Relaxed crystal structures

U2Al3C4 (P63/mmc), relaxed in PBE:
{"group": "P6_3/mmc", "cell": {"a": 3.402, "c": 23.368}, "sites": [["U", "4f", "1/3", "2/3", 0.0625], ["C", "2a", 0, 0, 0], ["C", "4f", "2/3", "1/3", 0.1338], ["Al", "4e", 0, 0, 0.1632], ["C", "2b", 0, 0, 0.25], ["Al", "2d", "2/3", "1/3", 0.25]]}

U2RhC2 (I4/mmm), relaxed in PBE:
{"group": "I4/mmm", "cell": {"a": 3.46, "c": 12.523}, "sites": [["U", "4e", 0, 0, 0.354], ["Rh", "2a", 0, 0, 0], ["C", "4e", 0, 0, 0.1707]]}

ThUC3 (I213), relaxed in PBE:
{"group": "I2_13", "cell": {"a": 8.314}, "sites": [["U", "8a", 0.05, 0.05, 0.05], ["Th", "8a", 0.2997, 0.2997, 0.2997], ["C", "12b", 0.2802, 0, 0.25], ["C", "12b", 0.4518, 0, 0.25]]}

U4Si2C3 (P4/mmm), relaxed in PBE:
{"group": "P4/mmm", "cell": {"a": 3.549, "c": 11.567}, "sites": [["U", "1a", 0, 0, 0], ["U", "2g", 0, 0, 0.2821], ["U", "1d", 0.5, 0.5, 0.5], ["Si", "2h", 0.5, 0.5, 0.1374], ["C", "2h", 0.5, 0.5, 0.301], ["C", "1b", 0, 0, 0.5]]}

U4Rh2C3 (P4/mmm), relaxed in PBE:
{"group": "P4/mmm", "cell": {"a": 3.509, "c": 11.802}, "sites": [["U", "1a", 0, 0, 0], ["U", "2g", 0, 0, 0.2893], ["U", "1d", 0.5, 0.5, 0.5], ["Rh", "2h", 0.5, 0.5, 0.1236], ["C", "2h", 0.5, 0.5, 0.3029], ["C", "1b", 0, 0, 0.5]]}

UBC (Cmcm), relaxed in PBE:
{"group": "Cmcm", "cell": {"a": 3.625, "b": 11.934, "c": 3.284}, "sites": [["U", "4c", 0, 0.1378, 0.25], ["B", "4c", 0, 0.4658, 0.25], ["C", "4c", 0, 0.3335, 0.25]]}

U4Al2C3 (P4/mmm), relaxed in PBE:
{"group": "P4/mmm", "cell": {"a": 3.469, "c": 12.79}, "sites": [["U", "1a", 0, 0, 0], ["U", "2g", 0, 0, 0.3044], ["U", "1d", 0.5, 0.5, 0.5], ["Al", "2h", 0.5, 0.5, 0.1505], ["C", "2h", 0.5, 0.5, 0.3122], ["C", "1b", 0, 0, 0.5]]}

U9Si2C8 (I4/mmm), relaxed in PBE:
{"group": "I4/mmm", "cell": {"a": 3.518, "c": 47.669}, "sites": [["U", "2a", 0, 0, 0], ["U", "4e", 0, 0, 0.0684], ["U", "4e", 0, 0, 0.3781], ["U", "4e", 0, 0, 0.1728], ["U", "4e", 0, 0, 0.2757], ["Si", "4e", 0, 0, 0.4665], ["C", "4e", 0, 0, 0.4266], ["C", "4e", 0, 0, 0.1191], ["C", "4e", 0, 0, 0.3268], ["C", "4e", 0, 0, 0.2244]]}

U4Pt2C3 (P4/mmm), relaxed in PBE:
{"group": "P4/mmm", "cell": {"a": 3.612, "c": 11.598}, "sites": [["U", "1a", 0, 0, 0], ["U", "2g", 0, 0, 0.2918], ["U", "1d", 0.5, 0.5, 0.5], ["Pt", "2h", 0.5, 0.5, 0.124], ["C", "2h", 0.5, 0.5, 0.3031], ["C", "1b", 0, 0, 0.5]]}

U4Ge2C3 (P4/mmm), relaxed in PBE:
{"group": "P4/mmm", "cell": {"a": 3.543, "c": 12.113}, "sites": [["U", "1a", 0, 0, 0], ["U", "2g", 0, 0, 0.2927], ["U", "1d", 0.5, 0.5, 0.5], ["Ge", "2h", 0.5, 0.5, 0.141], ["C", "2h", 0.5, 0.5, 0.3088], ["C", "1b", 0, 0, 0.5]]}

U9Ge2C8 (I4/mmm), relaxed in PBE:
{"group": "I4/mmm", "cell": {"a": 3.508, "c": 49.083}, "sites": [["U", "2a", 0, 0, 0], ["U", "4e", 0, 0, 0.0735], ["U", "4e", 0, 0, 0.3749], ["U", "4e", 0, 0, 0.1748], ["U", "4e", 0, 0, 0.275], ["Ge", "4e", 0, 0, 0.4644], ["C", "4e", 0, 0, 0.4228], ["C", "4e", 0, 0, 0.1229], ["C", "4e", 0, 0, 0.325], ["C", "4e", 0, 0, 0.2251]]}
